Relaxed structures: P63/mmc MoTe2(0001) on R-3m RbLuS2(10-11)

11 cells of MoTe2(0001) on 4 of RbLuS2(10-11), with [5-4-10] along [2-31-1]; the film is strained by +4.4% and −2.9% in the plane and −0.4% along its normal. The learned potential PET-MAD placed the film on the substrate, for up to three pairs of terminations. DFT then relaxed up to 6 Å on each side of the interface, with the rest of the substrate held and the rest of the film rigid, and the same atoms of each slab alone.

The interface (24 Lu, 44 Mo, 24 Rb, 48 S and 88 Te atoms), relaxed in r2SCAN+rVV10:
228
Lattice="5.9229 7.6853 0 -9.8715 7.6853 0 0 0 61.44" pbc="T T F"
Rb -5.952 4.875 6.588
Rb 1.945 4.875 6.588
S -7.869 7.244 7.542
S 0.028 7.244 7.542
S -3.979 7.165 7.593
S 3.918 7.165 7.593
Lu -0.014 0.789 8.646
Lu -1.989 8.474 8.646
Lu -5.912 8.52 8.682
Lu 1.985 8.52 8.682
S 1.962 2.6 9.34
S -0.012 10.286 9.34
S -1.962 2.546 9.372
S -3.936 10.232 9.372
Rb -0.052 5.069 10.025
Rb -2.027 12.754 10.025
Rb -3.898 5.046 10.056
Rb -5.872 12.732 10.056
S -5.933 7.574 11.069
S -1.964 7.581 11.061
S 1.965 7.574 11.069
S -3.938 15.266 11.061
Lu -1.972 1.569 11.887
Lu -7.898 9.269 11.886
Lu -3.946 9.254 11.887
Lu -0.001 9.269 11.886
S -3.949 3.155 12.8
S 0 3.155 12.8
S -5.923 10.841 12.8
S -1.974 10.841 12.8
Rb -5.923 5.657 13.577
Rb -1.974 5.657 13.577
Rb 1.974 5.657 13.577
Rb -3.949 13.342 13.577
S -7.897 8.158 14.355
S -3.949 8.158 14.355
S 0 8.158 14.355
S 3.949 8.158 14.355
Lu 0 2.067 15.268
Lu -5.923 9.753 15.268
Lu -1.974 9.753 15.268
Lu 1.974 9.753 15.268
S -1.974 3.663 16.182
S 1.974 3.663 16.182
S -3.949 11.348 16.182
S 0 11.348 16.182
Rb -7.897 6.164 16.959
Rb -3.949 6.164 16.959
Rb 0 6.164 16.959
Rb 3.949 6.164 16.959
S 0 0.98 17.737
S -5.923 8.665 17.737
S -1.974 8.665 17.737
S 1.974 8.665 17.737
Lu -1.974 2.575 18.65
Lu 1.974 2.575 18.65
Lu -3.949 10.26 18.65
Lu 0 10.26 18.65
S -3.949 4.17 19.564
S 0 4.17 19.564
S -5.923 11.855 19.564
S -1.974 11.855 19.564
Rb -5.923 6.671 20.341
Rb -1.974 6.671 20.341
Rb 1.974 6.671 20.341
Rb -3.949 14.356 20.341
S -7.897 9.172 21.118
S -3.949 9.172 21.118
S 0 9.172 21.118
S 3.949 9.172 21.118
Lu 0.001 3.068 22.015
Lu -5.922 10.75 22.011
Lu 1.972 10.742 22.015
Lu -1.973 10.757 22.018
S -5.915 4.732 22.864
S -1.982 4.72 22.863
S 1.98 4.737 22.866
S -3.951 12.415 22.861
Rb -3.879 7.236 23.859
Rb -0.075 7.242 23.879
Rb 4.014 7.236 23.886
Rb -7.953 7.252 23.867
S -0.008 2.069 24.515
S -5.904 9.726 24.53
S -1.987 9.767 24.533
S 1.975 9.71 24.552
Lu 1.964 3.755 25.234
Lu -0.015 11.462 25.246
Lu -1.968 3.787 25.255
Lu -3.921 11.505 25.262
S 0.009 5.05 26.37
S -3.962 5.052 26.36
S -5.937 12.714 26.377
S -1.945 12.8 26.363
Rb -5.811 7.6 27.047
Rb 1.933 7.463 27.098
Te 0.002 3.378 30.072
Te -3.219 4.781 30.074
Te 3.053 5.478 30.084
Te -6.463 6.141 30.125
Te -0.184 6.865 30.094
Te -9.686 7.573 30.068
Te -3.402 8.272 30.085
Te 2.897 9 30.131
Te -6.646 9.669 30.091
Te -0.351 10.359 30.072
Te -3.593 11.761 30.057
Mo -0.95 1.546 31.879
Mo 2.068 3.646 31.862
Mo -1.157 5.025 31.869
Mo -4.37 6.429 31.872
Mo 1.894 7.133 31.874
Mo -7.628 7.826 31.871
Mo -1.332 8.534 31.868
Mo -4.569 9.935 31.861
Mo 1.708 10.654 31.877
Mo -1.53 11.996 31.862
Mo -4.741 13.422 31.854
Te 3.06 5.476 33.645
Te -6.46 6.159 33.642
Te -0.177 6.87 33.649
Te -3.407 8.277 33.646
Te 2.881 8.978 33.648
Te -6.64 9.667 33.643
Te -3.596 11.762 33.646
Te 0.013 3.383 33.659
Te -3.22 4.784 33.664
Te -9.685 7.559 33.655
Te -0.36 10.362 33.657
Te -0.991 1.571 37.152
Te 2.06 3.667 37.152
Te -1.17 5.065 37.152
Te -4.401 6.462 37.152
Te 1.881 7.161 37.152
Te -7.631 7.859 37.152
Te -1.35 8.558 37.152
Te -4.58 9.955 37.152
Te 1.701 10.654 37.152
Te -1.529 12.051 37.152
Te -4.76 13.449 37.152
Mo -0.015 3.412 38.94
Mo -3.246 4.809 38.94
Mo 3.036 5.508 38.94
Mo -6.476 6.207 38.94
Mo -0.195 6.905 38.94
Mo -9.707 7.604 38.94
Mo -3.425 8.303 38.94
Mo 2.857 9.001 38.94
Mo -6.656 9.7 38.94
Mo -0.374 10.399 38.94
Mo -3.605 11.796 38.94
Te -0.99 1.574 40.728
Te 2.061 3.67 40.728
Te -1.17 5.068 40.728
Te -4.401 6.465 40.728
Te 1.881 7.164 40.728
Te -7.631 7.862 40.728
Te -1.349 8.561 40.728
Te -4.58 9.958 40.728
Te 1.702 10.657 40.728
Te -1.529 12.054 40.728
Te -4.759 13.452 40.728
Te -0.013 3.407 44.24
Te -3.244 4.804 44.24
Te 3.038 5.503 44.24
Te -6.474 6.201 44.24
Te -0.193 6.9 44.24
Te -9.705 7.599 44.24
Te -3.423 8.297 44.24
Te 2.859 8.996 44.24
Te -6.654 9.695 44.24
Te -0.372 10.393 44.24
Te -3.603 11.791 44.24
Mo -0.987 1.568 46.028
Mo 2.064 3.664 46.028
Mo -1.166 5.061 46.028
Mo -4.397 6.459 46.028
Mo 1.885 7.157 46.028
Mo -7.628 7.856 46.028
Mo -1.346 8.555 46.028
Mo -4.577 9.952 46.028
Mo 1.705 10.651 46.028
Mo -1.525 12.048 46.028
Mo -4.756 13.445 46.028
Te -0.013 3.408 47.816
Te -3.244 4.805 47.816
Te 3.038 5.504 47.816
Te -6.474 6.202 47.816
Te -0.192 6.901 47.816
Te -9.705 7.6 47.816
Te -3.423 8.298 47.816
Te 2.859 8.997 47.816
Te -6.654 9.696 47.816
Te -0.372 10.394 47.816
Te -3.603 11.792 47.816
Te -1.003 1.571 51.301
Te 2.048 3.667 51.301
Te -1.183 5.065 51.301
Te -4.413 6.462 51.301
Te 1.869 7.161 51.301
Te -7.644 7.859 51.301
Te -1.362 8.558 51.301
Te -4.593 9.956 51.301
Te 1.689 10.654 51.301
Te -1.542 12.052 51.301
Te -4.772 13.449 51.301
Mo -0.026 3.41 53.085
Mo -3.256 4.807 53.085
Mo 3.025 5.506 53.085
Mo -6.487 6.205 53.085
Mo -0.205 6.903 53.085
Mo -9.718 7.602 53.085
Mo -3.436 8.301 53.085
Mo 2.846 8.999 53.085
Mo -6.667 9.698 53.085
Mo -0.385 10.397 53.085
Mo -3.615 11.794 53.085
Te -1.004 1.574 54.866
Te 2.047 3.67 54.866
Te -1.183 5.068 54.866
Te -4.414 6.465 54.866
Te 1.868 7.164 54.866
Te -7.645 7.862 54.866
Te -1.363 8.561 54.866
Te -4.593 9.958 54.866
Te 1.688 10.657 54.866
Te -1.542 12.054 54.866
Te -4.773 13.452 54.866

The strained slab of P63/mmc MoTe2(0001) alone (44 Mo and 88 Te atoms), relaxed in r2SCAN+rVV10:
132
Lattice="5.9229 7.6853 0 -9.8715 7.6853 0 0 0 38.4" pbc="T T F"
Te -0.003 3.374 6.817
Te -3.234 4.771 6.818
Te 3.048 5.47 6.817
Te -6.465 6.169 6.818
Te -0.183 6.867 6.817
Te -9.695 7.565 6.817
Te -3.413 8.265 6.818
Te 2.869 8.963 6.818
Te -6.644 9.662 6.818
Te -0.362 10.361 6.817
Te -3.592 11.758 6.817
Mo -0.98 1.538 8.6
Mo 2.071 3.635 8.6
Mo -1.16 5.032 8.6
Mo -4.391 6.429 8.6
Mo 1.89 7.128 8.599
Mo -7.621 7.827 8.6
Mo -1.339 8.525 8.599
Mo -4.571 9.922 8.599
Mo 1.712 10.622 8.599
Mo -1.519 12.018 8.599
Mo -4.75 13.416 8.599
Te -0.003 3.377 10.383
Te -3.234 4.774 10.384
Te 3.049 5.473 10.384
Te -6.465 6.172 10.384
Te -0.183 6.87 10.383
Te -9.695 7.569 10.383
Te -3.413 8.268 10.383
Te 2.868 8.966 10.383
Te -6.644 9.665 10.384
Te -0.362 10.364 10.383
Te -3.593 11.761 10.383
Te -0.995 1.542 13.868
Te 2.056 3.638 13.868
Te -1.174 5.035 13.868
Te -4.405 6.432 13.868
Te 1.877 7.131 13.868
Te -7.636 7.83 13.868
Te -1.354 8.528 13.868
Te -4.584 9.926 13.868
Te 1.698 10.624 13.868
Te -1.533 12.022 13.868
Te -4.764 13.419 13.868
Mo -0.019 3.382 15.656
Mo -3.25 4.78 15.656
Mo 3.032 5.478 15.656
Mo -6.48 6.177 15.656
Mo -0.198 6.876 15.656
Mo -9.711 7.574 15.656
Mo -3.429 8.273 15.656
Mo 2.853 8.972 15.656
Mo -6.66 9.67 15.656
Mo -0.378 10.369 15.656
Mo -3.609 11.766 15.656
Te -0.994 1.545 17.445
Te 2.057 3.641 17.445
Te -1.174 5.038 17.445
Te -4.404 6.435 17.445
Te 1.877 7.134 17.445
Te -7.635 7.833 17.445
Te -1.353 8.531 17.445
Te -4.584 9.929 17.445
Te 1.698 10.627 17.445
Te -1.533 12.025 17.445
Te -4.763 13.422 17.445
Te -0.017 3.377 20.956
Te -3.248 4.774 20.956
Te 3.034 5.473 20.956
Te -6.478 6.172 20.956
Te -0.197 6.87 20.956
Te -9.709 7.569 20.956
Te -3.427 8.268 20.956
Te 2.855 8.966 20.956
Te -6.658 9.665 20.956
Te -0.376 10.364 20.956
Te -3.607 11.761 20.956
Mo -0.991 1.538 22.745
Mo 2.06 3.634 22.745
Mo -1.17 5.032 22.745
Mo -4.401 6.429 22.745
Mo 1.881 7.128 22.745
Mo -7.632 7.826 22.745
Mo -1.35 8.525 22.745
Mo -4.58 9.922 22.745
Mo 1.701 10.621 22.745
Mo -1.529 12.018 22.745
Mo -4.76 13.416 22.745
Te -0.017 3.378 24.532
Te -3.248 4.775 24.532
Te 3.034 5.474 24.532
Te -6.478 6.173 24.532
Te -0.196 6.871 24.532
Te -9.709 7.57 24.532
Te -3.427 8.269 24.532
Te 2.855 8.967 24.532
Te -6.658 9.666 24.532
Te -0.376 10.365 24.532
Te -3.606 11.762 24.532
Te -1.007 1.542 28.017
Te 2.044 3.638 28.017
Te -1.187 5.035 28.017
Te -4.417 6.433 28.017
Te 1.865 7.131 28.017
Te -7.648 7.83 28.017
Te -1.366 8.528 28.017
Te -4.597 9.926 28.017
Te 1.685 10.624 28.017
Te -1.546 12.022 28.017
Te -4.776 13.419 28.017
Mo -0.03 3.38 29.801
Mo -3.26 4.778 29.801
Mo 3.021 5.476 29.801
Mo -6.491 6.175 29.801
Mo -0.209 6.874 29.801
Mo -9.722 7.572 29.801
Mo -3.44 8.271 29.801
Mo 2.842 8.97 29.801
Mo -6.671 9.668 29.801
Mo -0.389 10.367 29.801
Mo -3.619 11.764 29.801
Te -1.008 1.545 31.583
Te 2.043 3.641 31.583
Te -1.187 5.038 31.583
Te -4.418 6.435 31.583
Te 1.864 7.134 31.583
Te -7.649 7.833 31.583
Te -1.367 8.531 31.583
Te -4.597 9.929 31.583
Te 1.684 10.627 31.583
Te -1.546 12.025 31.583
Te -4.777 13.422 31.583
